Relaxed point defects in CuAlS2 (I-42d)

Each is one defect in a periodic cell, named by the atoms that it adds and removes. Nearby atoms may have rearranged, and its site needn't be the most stable one. Unless it was free, the lattice is the bulk crystal's, which may come from another functional.

P in place of one S atom (Al12Cu12PS23, charge +1), relaxed in r2SCAN:
48
Lattice="2.6472 -7.9417 -5.2404 2.6472 7.9417 -5.2404 7.9417 -2.6472 5.2404" pbc="T T T"
Cu 5.337 -2.607 -7.891
Cu 5.308 2.629 -7.792
S 3.91 -3.941 -6.705
S 6.649 -1.274 -6.578
S 3.972 1.267 -6.518
Al 5.195 -5.411 -5.673
Cu 8.3 -2.351 -5.526
Al 5.324 -0.016 -5.237
Cu 2.651 2.651 -5.234
Al 5.274 5.364 -5.158
Al 10.648 0.035 -5.132
S 4.016 -1.384 -3.995
S 11.879 -3.953 -3.924
S 9.328 -1.294 -3.869
S 6.621 1.302 -3.948
S 3.999 3.979 -3.928
P 4.3 -6.175 -3.726
S 6.082 -4.544 -3.72
Cu 2.638 -0.026 -2.728
Al 5.334 2.647 -2.699
Al 5.408 -7.884 -2.555
Cu 7.932 -5.343 -2.613
Al 5.162 -2.73 -2.596
Al 10.595 -2.655 -2.592
Cu 7.926 0.01 -2.573
Cu 7.962 5.331 -2.545
S 4.04 1.281 -1.466
S 9.235 -3.96 -1.352
S 6.59 -1.446 -1.392
S 9.278 -9.144 -1.293
S 1.353 -1.293 -1.285
S 9.282 1.372 -1.302
S 6.627 3.903 -1.326
S 6.683 -6.648 -1.172
S 3.896 -3.914 -1.178
Cu 10.39 5.184 -0.181
Cu 5.303 -0.06 -0.065
Cu 5.316 -5.259 0.049
Cu 10.55 -5.313 -0.03
Al 7.913 -2.677 -0.033
Al 7.956 2.644 -0.005
S 6.602 1.329 1.229
S 3.975 -1.291 1.347
S 9.196 -1.329 1.258
S 9.269 -6.575 1.39
S 6.655 -3.939 1.353
Al 7.894 0.019 2.516
Al 7.952 -5.252 2.654

P in place of one S atom (Al24Cu24PS47, charge -1), relaxed in r2SCAN:
96
Lattice="-7.9417 -7.9417 -5.2404 7.9417 -7.9417 -5.2404 5.2945 -5.2945 10.4809" pbc="T T T"
P 1.258 -14.558 -9.168
Cu 0.016 -13.243 -7.867
S 1.344 -17.189 -6.524
S -3.978 -11.864 -6.549
S 1.317 -11.86 -6.532
Cu 2.649 -13.248 -5.255
Cu -2.658 -13.217 -5.226
Al -5.287 -10.556 -5.232
Al 0.004 -10.574 -5.242
Al 5.284 -10.594 -5.24
Cu -7.922 -7.933 -5.23
Cu 2.655 -7.941 -5.235
S 4.019 -17.208 -3.923
S 1.284 -14.565 -3.936
S -1.27 -11.909 -3.925
S 4 -11.922 -3.931
S -3.992 -9.278 -3.91
S 1.282 -9.252 -3.921
S 6.565 -9.281 -3.939
S -1.289 -6.615 -3.93
S 4.024 -6.617 -3.931
Al -5.338 -7.899 -2.659
Cu 2.648 -15.883 -2.624
Al 0.01 -13.241 -2.625
Al 5.292 -13.235 -2.621
Cu -2.635 -10.592 -2.612
Cu 2.65 -10.583 -2.623
Cu 7.946 -10.568 -2.611
Al -0.004 -7.929 -2.614
Al 5.32 -7.937 -2.621
Cu -2.668 -5.29 -2.624
Cu 2.657 -5.291 -2.627
S 3.952 -19.818 -1.335
S -1.321 -14.517 -1.309
S 3.973 -14.525 -1.309
S 6.619 -11.951 -1.315
S 1.327 -11.949 -1.313
S -1.313 -9.223 -1.302
S 3.976 -9.221 -1.315
S -3.956 -6.67 -1.3
S 1.328 -6.644 -1.308
S 6.596 -6.648 -1.279
S -1.329 -3.934 -1.314
Al 2.668 -18.53 -0.001
Cu 0.006 -15.884 -0.002
Cu 5.301 -15.905 -0.011
Al -2.64 -13.229 0.007
Al 2.65 -13.238 -0.004
Al 7.932 -13.245 -0.002
Cu 0.008 -10.59 0.005
Cu 5.301 -10.584 -0.004
Cu 10.598 -10.599 0.023
Al -2.647 -7.935 0.004
Al 2.657 -7.934 -0.005
Al 7.951 -7.95 -0.024
Cu 0.005 -5.278 0.002
S 3.918 -17.19 1.317
S 6.656 -14.572 1.309
S 1.358 -14.548 1.308
S -1.359 -11.906 1.315
S 3.937 -11.911 1.299
S 9.214 -11.925 1.309
S 1.377 -9.26 1.301
S 6.662 -9.263 1.311
S -1.357 -6.604 1.308
S 3.928 -6.61 1.319
S 1.366 -3.954 1.312
Al 2.641 -15.876 2.618
Al 7.947 -15.91 2.614
Cu 0.004 -13.225 2.631
Cu 5.296 -13.238 2.612
Cu 10.58 -13.246 2.61
Al -2.635 -10.578 2.644
Al 2.65 -10.593 2.62
Al 7.944 -10.589 2.619
Cu 0.014 -7.93 2.602
Cu 5.3 -7.937 2.617
Al 2.646 -5.277 2.623
S 3.966 -14.588 3.93
S 9.259 -14.602 3.929
S 1.338 -11.859 3.919
S 6.62 -11.879 3.929
S -1.298 -9.284 3.905
S 3.978 -9.302 3.924
S 9.268 -9.307 3.929
S 1.327 -6.571 3.924
S 3.978 -4.006 3.938
Cu 2.629 -13.232 5.242
Al 5.291 -10.595 5.236
Cu 2.654 -7.932 5.232
Al -0.043 -10.629 5.283
S 6.581 -9.273 6.539
S 1.299 -9.245 6.53
S 4.021 -6.619 6.548
Al 5.302 -7.95 7.862
S 6.616 -6.666 9.153

P in place of one S atom (Al24Cu24PS47, atomic moments summing to 0.7 μB), relaxed in r2SCAN:
96
Lattice="-7.9417 -7.9417 -5.2404 7.9417 -7.9417 -5.2404 5.2945 -5.2945 10.4809" pbc="T T T"
Cu -0.03 -15.845 -10.447
P 1.293 -14.557 -9.168
Cu -0.029 -13.27 -7.889
S -3.981 -11.858 -6.55
S 1.32 -11.901 -6.579
S 1.343 -17.196 -6.519
Al 0.002 -10.595 -5.253
Cu -2.653 -13.222 -5.24
Cu 2.651 -13.241 -5.248
Al -5.281 -10.566 -5.217
Al 5.279 -10.609 -5.241
Cu 2.648 -7.943 -5.237
S 4.019 -17.201 -3.931
S 1.287 -14.561 -3.936
S -1.273 -11.916 -3.933
S 4 -11.925 -3.925
S -3.982 -9.274 -3.915
S 1.282 -9.272 -3.938
S 6.555 -9.29 -3.92
S -1.282 -6.614 -3.93
S 4.008 -6.616 -3.929
Cu 2.65 -15.881 -2.625
Al 0.009 -13.241 -2.62
Al 5.295 -13.241 -2.615
Cu -2.63 -10.596 -2.615
Cu 2.644 -10.588 -2.624
Cu 7.953 -10.578 -2.608
Al -5.304 -7.938 -2.626
Al 0 -7.941 -2.623
Al 5.283 -7.947 -2.618
Cu -2.651 -5.291 -2.62
Cu 2.648 -5.288 -2.62
S 3.952 -19.792 -1.326
S -1.324 -14.517 -1.309
S 3.968 -14.525 -1.305
S 6.621 -11.951 -1.313
S 1.323 -11.948 -1.311
S -1.311 -9.228 -1.307
S 3.967 -9.233 -1.309
S -3.957 -6.66 -1.303
S 1.327 -6.653 -1.314
S 6.596 -6.671 -1.288
S -1.32 -3.932 -1.31
Cu 0 -15.879 0.002
Cu 5.305 -15.895 -0.011
Al -2.638 -13.227 0.004
Al 2.65 -13.228 -0.001
Al 7.941 -13.239 -0.002
Cu 0.009 -10.586 0.006
Cu 5.3 -10.59 -0.002
Al 7.957 -7.962 -0.001
Al -2.638 -7.934 -0.002
Al 2.649 -7.938 -0.004
Cu 0.011 -5.286 0
S 3.906 -17.18 1.306
S 6.659 -14.565 1.31
S 1.352 -14.543 1.308
S -1.357 -11.905 1.315
S 3.939 -11.91 1.307
S 9.223 -11.923 1.322
S 1.376 -9.261 1.309
S 6.655 -9.266 1.313
S -1.357 -6.603 1.305
S 3.933 -6.612 1.307
S 1.368 -3.961 1.311
Al 2.631 -15.858 2.623
Al 7.955 -15.898 2.599
Cu 0.004 -13.224 2.629
Cu 5.301 -13.234 2.617
Cu 10.588 -13.241 2.626
Al -2.627 -10.562 2.623
Al 2.657 -10.587 2.624
Al 7.937 -10.589 2.624
Cu 0.02 -7.92 2.599
Cu 5.295 -7.935 2.618
Al 2.655 -5.282 2.622
S 3.975 -14.593 3.928
S 9.257 -14.607 3.933
S 1.339 -11.863 3.924
S 6.618 -11.873 3.938
S -1.299 -9.273 3.902
S 3.979 -9.294 3.931
S 9.259 -9.295 3.926
S 1.332 -6.569 3.926
S 3.98 -4.005 3.936
Cu 2.645 -13.232 5.239
Al -0.01 -10.59 5.249
Al 5.295 -10.581 5.247
Al 10.575 -10.575 5.242
Cu 2.661 -7.922 5.238
Cu 2.661 -2.664 5.266
S 1.311 -9.247 6.535
S 6.579 -9.251 6.56
S 4.023 -6.61 6.56
Al 5.301 -7.929 7.879
S 6.616 -6.619 9.202
